Relaxed crystal structures

Ni2Si (Fm-3m), relaxed in r2SCAN:
{"group": "Fm-3m", "cell": {"a": 5.263}, "sites": [["Ni", "8c", 0.25, 0.25, 0.25], ["Si", "4a", 0, 0, 0]]}
